Relaxed structures: amorphous Ge0.5Nb0.5O1.37N0.59 on 4H-SiC

The learned potential PET-MAD made the insulator by melting and quenching. DFT then relaxed each cell, the stacks only partly.

A periodic stack with two interfaces, and hydrogen caps where the channel is cut (C120Ge17H24N23Nb17O54Si120), relaxed in r2SCAN:
375
Lattice="9.2284 5.328 0 -9.2284 5.328 0 0 0 46.423" pbc="T T T"
Si -6.143 5.307 0.023
Si 6.173 5.35 0.025
Si -1.593 8 0.038
Si -3.08 5.325 0.072
C 0.007 1.776 0.539
C 3.039 7.11 0.539
C -3.077 1.783 0.643
C -4.616 4.419 0.637
C 4.614 4.441 0.602
C 1.508 4.458 0.594
C 7.705 4.452 0.637
C -6.148 7.095 0.622
C -0.04 7.095 0.605
C 1.537 9.758 0.609
C -1.552 4.444 0.671
C -3.096 7.095 0.675
Si -3.077 1.781 2.511
Si 0 1.776 2.475
Si 3.079 1.777 2.506
Si -4.614 4.432 2.514
Si -1.538 4.441 2.526
Si 1.53 4.447 2.489
Si 4.615 4.439 2.5
Si 7.697 4.446 2.511
Si -3.081 7.105 2.534
Si -0.006 7.1 2.496
Si 3.069 7.109 2.473
Si 1.537 9.766 2.499
C -1.538 0.888 3.142
C 1.538 0.888 3.142
C -6.152 3.552 3.142
C -3.076 3.552 3.142
C 0 3.552 3.142
C 3.076 3.552 3.142
C 6.152 3.552 3.142
C -4.614 6.216 3.142
C -1.538 6.216 3.142
C 1.538 6.216 3.142
C 4.614 6.216 3.142
C 0 8.88 3.142
Si -1.538 0.888 5.036
Si 1.538 0.888 5.036
Si -6.152 3.552 5.036
Si -3.076 3.552 5.036
Si 0 3.552 5.036
Si 3.076 3.552 5.036
Si 6.152 3.552 5.036
Si -4.614 6.216 5.036
Si -1.538 6.216 5.036
Si 1.538 6.216 5.036
Si 4.614 6.216 5.036
Si 0 8.88 5.036
C -3.076 1.776 5.666
C 0 1.776 5.666
C 3.076 1.776 5.666
C -7.69 4.44 5.666
C -4.614 4.44 5.666
C -1.538 4.44 5.666
C 1.538 4.44 5.666
C 4.614 4.44 5.666
C 7.69 4.44 5.666
C -3.076 7.104 5.666
C 0 7.104 5.666
C 3.076 7.104 5.666
Si -3.076 1.776 7.554
Si 0 1.776 7.554
Si 3.076 1.776 7.554
Si -7.69 4.44 7.554
Si -4.614 4.44 7.554
Si -1.538 4.44 7.554
Si 1.538 4.44 7.554
Si 4.614 4.44 7.554
Si 7.69 4.44 7.554
Si -3.076 7.104 7.554
Si 0 7.104 7.554
Si 3.076 7.104 7.554
C 0 0 8.178
C -4.614 2.664 8.178
C -1.538 2.664 8.178
C 1.538 2.664 8.178
C 4.614 2.664 8.178
C -6.152 5.328 8.178
C -3.076 5.328 8.178
C 0 5.328 8.178
C 3.076 5.328 8.178
C 6.152 5.328 8.178
C -1.538 7.992 8.178
C 1.538 7.992 8.178
Si 0 0 10.071
Si -4.614 2.664 10.071
Si -1.538 2.664 10.071
Si 1.538 2.664 10.071
Si 4.614 2.664 10.071
Si -6.152 5.328 10.071
Si -3.076 5.328 10.071
Si 0 5.328 10.071
Si 3.076 5.328 10.071
Si 6.152 5.328 10.071
Si -1.538 7.992 10.071
Si 1.538 7.992 10.071
C -3.076 1.776 10.702
C 0 1.776 10.702
C 3.076 1.776 10.702
C -7.69 4.44 10.702
C -4.614 4.44 10.702
C -1.538 4.44 10.702
C 1.538 4.44 10.702
C 4.614 4.44 10.702
C 7.69 4.44 10.702
C -3.076 7.104 10.702
C 0 7.104 10.702
C 3.076 7.104 10.702
H -3.076 1.776 11.772
H 0 1.776 11.772
H 3.076 1.776 11.772
H -7.69 4.44 11.772
H -4.614 4.44 11.772
H -1.538 4.44 11.772
H 1.538 4.44 11.772
H 4.614 4.44 11.772
H 7.69 4.44 11.772
H -3.076 7.104 11.772
H 0 7.104 11.772
H 3.076 7.104 11.772
H -3.076 1.776 15.632
H 0 1.776 15.632
H 3.076 1.776 15.632
H -7.69 4.44 15.632
H -4.614 4.44 15.632
H -1.538 4.44 15.632
H 1.538 4.44 15.632
H 4.614 4.44 15.632
H 7.69 4.44 15.632
H -3.076 7.104 15.632
H 0 7.104 15.632
H 3.076 7.104 15.632
C -3.076 1.776 16.702
C 0 1.776 16.702
C 3.076 1.776 16.702
C -7.69 4.44 16.702
C -4.614 4.44 16.702
C -1.538 4.44 16.702
C 1.538 4.44 16.702
C 4.614 4.44 16.702
C 7.69 4.44 16.702
C -3.076 7.104 16.702
C 0 7.104 16.702
C 3.076 7.104 16.702
Si 0 0 17.333
Si -4.614 2.664 17.333
Si -1.538 2.664 17.333
Si 1.538 2.664 17.333
Si 4.614 2.664 17.333
Si -6.152 5.328 17.333
Si -3.076 5.328 17.333
Si 0 5.328 17.333
Si 3.076 5.328 17.333
Si 6.152 5.328 17.333
Si -1.538 7.992 17.333
Si 1.538 7.992 17.333
C 0 0 19.227
C -4.614 2.664 19.227
C -1.538 2.664 19.227
C 1.538 2.664 19.227
C 4.614 2.664 19.227
C -6.152 5.328 19.227
C -3.076 5.328 19.227
C 0 5.328 19.227
C 3.076 5.328 19.227
C 6.152 5.328 19.227
C -1.538 7.992 19.227
C 1.538 7.992 19.227
Si -3.076 1.776 19.85
Si 0 1.776 19.85
Si 3.076 1.776 19.85
Si -7.69 4.44 19.85
Si -4.614 4.44 19.85
Si -1.538 4.44 19.85
Si 1.538 4.44 19.85
Si 4.614 4.44 19.85
Si 7.69 4.44 19.85
Si -3.076 7.104 19.85
Si 0 7.104 19.85
Si 3.076 7.104 19.85
C -3.076 1.776 21.738
C 0 1.776 21.738
C 3.076 1.776 21.738
C -7.69 4.44 21.738
C -4.614 4.44 21.738
C -1.538 4.44 21.738
C 1.538 4.44 21.738
C 4.614 4.44 21.738
C 7.69 4.44 21.738
C -3.076 7.104 21.738
C 0 7.104 21.738
C 3.076 7.104 21.738
Si -1.538 0.888 22.369
Si 1.538 0.888 22.369
Si -6.152 3.552 22.369
Si -3.076 3.552 22.369
Si 0 3.552 22.369
Si 3.076 3.552 22.369
Si 6.152 3.552 22.369
Si -4.614 6.216 22.369
Si -1.538 6.216 22.369
Si 1.538 6.216 22.369
Si 4.614 6.216 22.369
Si 0 8.88 22.369
C -1.538 0.888 24.262
C 1.538 0.888 24.262
C -6.152 3.552 24.262
C -3.076 3.552 24.262
C 0 3.552 24.262
C 3.076 3.552 24.262
C 6.152 3.552 24.262
C -4.614 6.216 24.262
C -1.538 6.216 24.262
C 1.538 6.216 24.262
C 4.614 6.216 24.262
C 0 8.88 24.262
Si -3.076 1.779 24.896
Si 0.002 1.789 24.92
Si -4.608 4.437 24.911
Si -1.536 4.434 24.898
Si 1.533 4.434 24.911
Si 4.618 4.439 24.887
Si -7.695 4.451 24.886
Si -6.148 7.099 24.94
Si -3.08 7.103 24.907
Si -0.013 7.096 24.887
Si 3.084 7.101 24.868
Si -1.528 9.77 24.883
C 3.086 7.099 26.736
C -1.502 9.778 26.749
C 0.005 1.803 26.826
C -4.589 4.418 26.823
C -1.533 4.421 26.764
C 1.539 4.43 26.807
C 4.634 4.449 26.755
C -7.697 4.451 26.761
C -3.077 7.098 26.792
C -0.032 7.08 26.773
C 6.156 7.098 26.806
C -6.131 7.08 26.891
Si 1.506 7.972 27.263
Si 0.01 0.032 27.432
Si -3.034 5.328 27.439
Si -0.015 5.309 27.437
Si 3.085 5.328 27.363
Si 6.194 5.317 27.351
Si -1.548 8.012 27.398
Si 4.62 7.955 27.401
Si -1.552 2.669 27.48
Si 1.553 2.663 27.517
Si 4.656 2.69 27.477
Si -6.142 5.265 27.457
O 1.536 7.918 28.868
O 3.092 5.263 28.996
O 6.362 5.305 28.996
O -1.654 8.148 29.005
O 0.057 0.238 29.071
O -6.149 4.944 29.097
O -0.158 5.199 29.069
O -2.855 5.265 29.058
O 4.489 7.838 29.129
N -1.685 2.684 29.235
N 4.716 2.954 29.191
N 1.651 2.677 29.285
Ge 2.907 8.607 29.685
Ge -2.964 8.934 29.975
Nb 3.019 3.72 30.157
Nb -1.518 4.354 30.201
Nb 0.178 1.497 30.553
Nb 5.925 6.62 30.721
O 5.205 4.97 31.036
O 2.32 8.069 31.198
O -1.612 0.976 31.327
O -0.133 3.28 31.353
O 3.787 2.576 31.547
O -2.878 4.162 31.515
O -2.019 8.576 31.462
O 2.167 4.709 31.652
N -7.972 5.784 31.731
O -0.627 5.734 32.135
O 5.027 7.452 32.184
Ge 1.704 9.351 32.286
N -5.761 4.656 32.414
Ge -4.169 3.84 32.708
Nb -6.135 6.655 32.701
Nb -1.507 7.296 32.801
N -3.392 6.715 32.888
Nb 0.861 4.544 32.99
N 0.503 8.345 33.244
N 1.797 2.735 33.31
O -3.629 4.31 34.328
O -0.13 3.634 34.46
O -5.662 6.426 34.476
N 1.64 5.79 34.568
Nb -3.59 6.264 34.663
Ge 1.389 7.656 34.688
N -1.679 6.922 34.766
Ge 1.016 2.33 34.964
N 0.522 0.63 35.144
O 2.455 8.994 35.277
O -4.179 7.738 35.921
Ge -7.698 4.908 36.227
O 0.55 7.792 36.234
N 2.028 3.187 36.296
Ge 1.485 4.983 36.282
Ge -0.911 6.857 36.41
Ge 3.539 2.193 36.796
O -0.225 5.24 36.768
O -2.933 5.621 37.077
N -6.273 5.77 37.075
Ge -3.36 3.88 37.535
O 2.319 5.634 37.739
N -1.693 7.946 37.704
O 0.499 10.041 37.71
Ge -3.096 6.978 38.303
O -4.768 7.51 38.433
Ge -0.582 9.066 38.695
Ge -6.036 5.22 38.756
O -4.33 4.664 39.023
O 2.481 8.972 39.122
Ge 1.755 5.191 39.344
O 7.725 5.138 39.475
O 2.294 3.543 39.635
O 0.03 5.141 39.645
O -2.618 2.672 39.708
O -2.496 6.317 39.879
N 0.115 8.025 40.037
O -6.673 6.158 40.057
Ge -0.788 6.503 40.439
O 2.396 6.347 40.536
Nb -1.739 1.297 40.601
Nb 2.187 8.209 40.798
Nb 1.87 2.312 41.038
Nb -3.637 4.177 41.002
O 0.049 1.747 41.084
N -5.176 3.331 41.392
O -0.844 5.958 42.133
O 6.535 5.976 42.051
N -2.271 3.339 42.241
O 1.734 3.947 42.172
O 1.473 9.146 42.314
N -3.538 5.614 42.388
N 3.071 1.778 42.498
O 4.696 4.096 42.595
O -1.169 9.126 42.7
Nb -1.76 4.844 43.42
Nb 3.004 3.706 43.526
Nb 6.337 3.909 43.59
Nb -4.888 6.248 43.619
Nb -3.01 1.99 43.685
Ge 0.338 9.131 43.655
N -4.51 7.945 44.64
N 4.758 7.886 44.642
N -1.657 2.868 44.692
O -0.329 5.279 44.748
N 6.281 5.403 44.707
O 1.209 8.015 44.726
O 0.124 10.547 44.712
O 1.796 2.793 44.781
O 3.079 5.186 44.753
O -6.011 5.263 44.808
O -3.104 5.387 44.848
O -1.791 8.113 44.852
Si 4.613 7.988 46.34
Si -1.554 2.707 46.397
Si 1.566 2.686 46.385
Si -0.065 5.325 46.362
Si 3.062 5.324 46.39
Si -4.599 7.979 46.407
Si 1.463 7.995 46.355
Si 0.019 10.642 46.359

A periodic stack with two interfaces, and hydrogen caps where the channel is cut (C120Ge17H24N23Nb17O54Si120), relaxed in r2SCAN:
375
Lattice="9.2284 5.328 0 -9.2284 5.328 0 0 0 45.0864" pbc="T T T"
Si -1.528 2.673 0.007
Si 4.565 2.669 0.044
Si 3.072 5.34 0.016
Si 6.078 5.319 0.035
Si 9.17 5.348 -0.002
Si -1.573 7.993 0.009
Si 1.499 2.621 0.065
Si -3.046 5.356 0.084
C 0.005 7.108 0.534
C -3.087 1.79 0.597
C -1.513 4.447 0.634
C 1.544 4.423 0.615
C 7.66 4.433 0.642
C -7.706 4.467 0.585
C -4.606 4.462 0.63
C 3.069 7.115 0.621
C -0.026 1.769 0.683
C 3.053 1.778 0.656
C 4.565 4.438 0.67
C -3.102 7.133 0.66
Si -3.078 1.78 2.502
Si -0.005 1.771 2.537
Si 3.072 1.772 2.531
Si -7.694 4.445 2.492
Si -4.614 4.443 2.514
Si -1.528 4.439 2.516
Si 1.54 4.436 2.513
Si 4.603 4.439 2.534
Si 7.687 4.437 2.518
Si -3.082 7.114 2.532
Si 0.003 7.105 2.481
Si 3.075 7.105 2.507
C -1.538 0.888 3.142
C 1.538 0.888 3.142
C -6.152 3.552 3.142
C -3.076 3.552 3.142
C 0 3.552 3.142
C 3.076 3.552 3.142
C 6.152 3.552 3.142
C -4.614 6.216 3.142
C -1.538 6.216 3.142
C 1.538 6.216 3.142
C 4.614 6.216 3.142
C 0 8.88 3.142
Si -1.538 0.888 5.036
Si 1.538 0.888 5.036
Si -6.152 3.552 5.036
Si -3.076 3.552 5.036
Si 0 3.552 5.036
Si 3.076 3.552 5.036
Si 6.152 3.552 5.036
Si -4.614 6.216 5.036
Si -1.538 6.216 5.036
Si 1.538 6.216 5.036
Si 4.614 6.216 5.036
Si 0 8.88 5.036
C -3.076 1.776 5.666
C 0 1.776 5.666
C 3.076 1.776 5.666
C -7.69 4.44 5.666
C -4.614 4.44 5.666
C -1.538 4.44 5.666
C 1.538 4.44 5.666
C 4.614 4.44 5.666
C 7.69 4.44 5.666
C -3.076 7.104 5.666
C 0 7.104 5.666
C 3.076 7.104 5.666
Si -3.076 1.776 7.554
Si 0 1.776 7.554
Si 3.076 1.776 7.554
Si -7.69 4.44 7.554
Si -4.614 4.44 7.554
Si -1.538 4.44 7.554
Si 1.538 4.44 7.554
Si 4.614 4.44 7.554
Si 7.69 4.44 7.554
Si -3.076 7.104 7.554
Si 0 7.104 7.554
Si 3.076 7.104 7.554
C 0 0 8.178
C -4.614 2.664 8.178
C -1.538 2.664 8.178
C 1.538 2.664 8.178
C 4.614 2.664 8.178
C -6.152 5.328 8.178
C -3.076 5.328 8.178
C 0 5.328 8.178
C 3.076 5.328 8.178
C 6.152 5.328 8.178
C -1.538 7.992 8.178
C 1.538 7.992 8.178
Si 0 0 10.071
Si -4.614 2.664 10.071
Si -1.538 2.664 10.071
Si 1.538 2.664 10.071
Si 4.614 2.664 10.071
Si -6.152 5.328 10.071
Si -3.076 5.328 10.071
Si 0 5.328 10.071
Si 3.076 5.328 10.071
Si 6.152 5.328 10.071
Si -1.538 7.992 10.071
Si 1.538 7.992 10.071
C -3.076 1.776 10.702
C 0 1.776 10.702
C 3.076 1.776 10.702
C -7.69 4.44 10.702
C -4.614 4.44 10.702
C -1.538 4.44 10.702
C 1.538 4.44 10.702
C 4.614 4.44 10.702
C 7.69 4.44 10.702
C -3.076 7.104 10.702
C 0 7.104 10.702
C 3.076 7.104 10.702
H -3.076 1.776 11.772
H 0 1.776 11.772
H 3.076 1.776 11.772
H -7.69 4.44 11.772
H -4.614 4.44 11.772
H -1.538 4.44 11.772
H 1.538 4.44 11.772
H 4.614 4.44 11.772
H 7.69 4.44 11.772
H -3.076 7.104 11.772
H 0 7.104 11.772
H 3.076 7.104 11.772
H -3.076 1.776 15.632
H 0 1.776 15.632
H 3.076 1.776 15.632
H -7.69 4.44 15.632
H -4.614 4.44 15.632
H -1.538 4.44 15.632
H 1.538 4.44 15.632
H 4.614 4.44 15.632
H 7.69 4.44 15.632
H -3.076 7.104 15.632
H 0 7.104 15.632
H 3.076 7.104 15.632
C -3.076 1.776 16.702
C 0 1.776 16.702
C 3.076 1.776 16.702
C -7.69 4.44 16.702
C -4.614 4.44 16.702
C -1.538 4.44 16.702
C 1.538 4.44 16.702
C 4.614 4.44 16.702
C 7.69 4.44 16.702
C -3.076 7.104 16.702
C 0 7.104 16.702
C 3.076 7.104 16.702
Si 0 0 17.333
Si -4.614 2.664 17.333
Si -1.538 2.664 17.333
Si 1.538 2.664 17.333
Si 4.614 2.664 17.333
Si -6.152 5.328 17.333
Si -3.076 5.328 17.333
Si 0 5.328 17.333
Si 3.076 5.328 17.333
Si 6.152 5.328 17.333
Si -1.538 7.992 17.333
Si 1.538 7.992 17.333
C 0 0 19.227
C -4.614 2.664 19.227
C -1.538 2.664 19.227
C 1.538 2.664 19.227
C 4.614 2.664 19.227
C -6.152 5.328 19.227
C -3.076 5.328 19.227
C 0 5.328 19.227
C 3.076 5.328 19.227
C 6.152 5.328 19.227
C -1.538 7.992 19.227
C 1.538 7.992 19.227
Si -3.076 1.776 19.85
Si 0 1.776 19.85
Si 3.076 1.776 19.85
Si -7.69 4.44 19.85
Si -4.614 4.44 19.85
Si -1.538 4.44 19.85
Si 1.538 4.44 19.85
Si 4.614 4.44 19.85
Si 7.69 4.44 19.85
Si -3.076 7.104 19.85
Si 0 7.104 19.85
Si 3.076 7.104 19.85
C -3.076 1.776 21.738
C 0 1.776 21.738
C 3.076 1.776 21.738
C -7.69 4.44 21.738
C -4.614 4.44 21.738
C -1.538 4.44 21.738
C 1.538 4.44 21.738
C 4.614 4.44 21.738
C 7.69 4.44 21.738
C -3.076 7.104 21.738
C 0 7.104 21.738
C 3.076 7.104 21.738
Si -1.538 0.888 22.369
Si 1.538 0.888 22.369
Si -6.152 3.552 22.369
Si -3.076 3.552 22.369
Si 0 3.552 22.369
Si 3.076 3.552 22.369
Si 6.152 3.552 22.369
Si -4.614 6.216 22.369
Si -1.538 6.216 22.369
Si 1.538 6.216 22.369
Si 4.614 6.216 22.369
Si 0 8.88 22.369
C -1.538 0.888 24.262
C 1.538 0.888 24.262
C -6.152 3.552 24.262
C -3.076 3.552 24.262
C 0 3.552 24.262
C 3.076 3.552 24.262
C 6.152 3.552 24.262
C -4.614 6.216 24.262
C -1.538 6.216 24.262
C 1.538 6.216 24.262
C 4.614 6.216 24.262
C 0 8.88 24.262
Si 1.535 4.434 24.845
Si 0 1.78 24.883
Si 3.085 1.782 24.897
Si -7.686 4.441 24.892
Si -4.613 4.43 24.913
Si -1.538 4.434 24.883
Si 4.622 4.436 24.885
Si -3.081 7.107 24.915
Si -0.001 7.098 24.863
Si 3.078 7.106 24.868
Si 6.151 7.103 24.928
Si -1.534 9.764 24.888
C -1.532 4.426 26.75
C 1.539 4.424 26.704
C 0.009 7.081 26.726
C 3.067 7.095 26.739
C 0.009 1.784 26.759
C 3.101 1.797 26.794
C -7.673 4.442 26.798
C -4.617 4.41 26.831
C 4.631 4.446 26.768
C -3.081 7.113 26.828
C -1.512 9.75 26.774
C 6.149 7.09 26.869
Si 1.547 2.676 27.349
Si 0.01 5.301 27.319
Si 3.064 5.309 27.258
Si 0.012 0.014 27.361
Si -6.133 5.348 27.4
Si -3.059 5.315 27.43
Si 6.183 5.283 27.433
Si -1.504 7.963 27.376
Si 1.529 7.974 27.354
Si -1.52 2.668 27.464
Si 4.628 2.71 27.508
Si 4.57 7.949 27.465
O 2.923 5.276 28.912
O 0.006 0.168 28.995
O 1.583 2.785 29.024
O 0.104 5.24 28.98
O -6.076 5.55 29.034
O -1.315 7.867 29.011
O 1.465 7.881 28.983
O 6.27 5.093 29.051
N -2.921 5.185 29.108
O 4.322 7.796 29.128
N -1.355 2.707 29.18
N 4.538 2.852 29.256
Ge 3.517 6.542 30.054
Ge 5.433 4.149 30.322
Nb -1.786 4.404 30.256
Nb -5.988 6.952 30.311
Nb 0.034 7.388 30.265
Nb -0.22 1.467 30.35
Nb 1.465 4.384 30.401
O 1.902 6.307 30.924
O 4.594 5.609 31.027
O 1.523 1.179 31.111
O 0.078 3.434 31.178
O 2.812 3.501 31.207
O -0.843 5.984 31.167
O -0.107 8.828 31.319
O 7.866 5.964 31.509
O -4.717 6.557 31.544
O -2.848 3.736 31.666
N -2.957 8.833 31.838
Ge -1.389 9.671 32.389
Nb -3.825 7.277 33.138
Ge -3.043 3.923 33.383
O 2.241 7.54 33.613
O -3.893 5.427 33.716
O -4.368 2.859 33.797
O -2.034 7.18 33.849
O -6.682 5.012 33.877
N -0.572 9.703 33.919
N 4.008 2.599 34.176
N -1.403 4.128 34.205
O 1.964 4.605 34.446
Ge 2.329 2.89 34.485
Ge -8.407 5.252 34.485
Nb -5.923 3.486 34.701
N 0.854 1.904 34.807
Ge 1.782 6.312 34.773
Ge -1.416 5.901 34.891
O -1.908 1.295 35.014
Ge -0.872 2.683 35.274
O 0.171 6.462 35.361
O 1.395 9.468 35.827
O 2.801 7.197 35.937
O -4.78 3.726 36.367
N -2.387 5.724 36.368
Ge 7.117 6.234 36.847
N 8.138 4.698 37.033
N 5.313 6.253 37.049
N -1.468 2.739 37.073
Nb -3.125 4.633 37.529
Nb 0.329 8.978 37.477
Nb 4.048 7.344 37.581
N -0.082 7.197 38.194
O 2.728 6.107 38.269
O -7.162 4.244 38.389
N 0.796 1.547 38.603
O -2.955 8.682 38.627
N -4.163 5.86 38.651
O 3.498 3.176 38.784
O -4.296 3.2 38.925
O 0.748 4.157 38.942
O 7.228 6.295 38.936
Nb -0.634 2.72 39.035
O -1.677 4.583 38.992
Ge -4.254 7.623 39.202
Ge 7.223 4.597 39.485
Nb -0.203 5.908 39.482
Nb 2.776 4.779 39.578
Nb -7.878 5.499 39.631
O -0.213 9.629 39.6
Ge -4.81 4.589 39.971
O -6.037 5.962 40.361
N 4.29 5.411 40.558
N 1.359 5.922 40.763
O -1.413 6.62 40.886
O -0.769 2.492 40.956
O -5.962 3.525 40.961
N -4.318 7.656 41.116
N 6.741 4.285 41.174
O -3.599 4.981 41.224
O 1.194 1.042 41.467
N 2.562 3.602 41.577
Nb 3.005 1.734 42.031
Nb 4.737 4.353 41.995
Nb -2.87 6.513 41.969
Ge 1.624 5.063 42.306
Ge -0.156 1.803 42.515
Ge -6.055 3.67 42.688
Ge 7.506 4.496 42.743
N -6.054 5.412 43.325
O -4.706 2.802 43.448
N 5.945 5.134 43.446
O 0.24 5.233 43.398
O 3.099 5.33 43.416
N 8.9 5.452 43.356
O -1.683 8.087 43.418
O 1.753 8.131 43.382
O 1.394 2.399 43.5
O 4.42 2.613 43.481
O -1.355 2.721 43.479
O -2.784 5.553 43.581
Si 0.033 5.304 45.04
Si 1.561 8.028 45.027
Si -4.616 2.689 45.08
Si -6.142 5.366 45.065
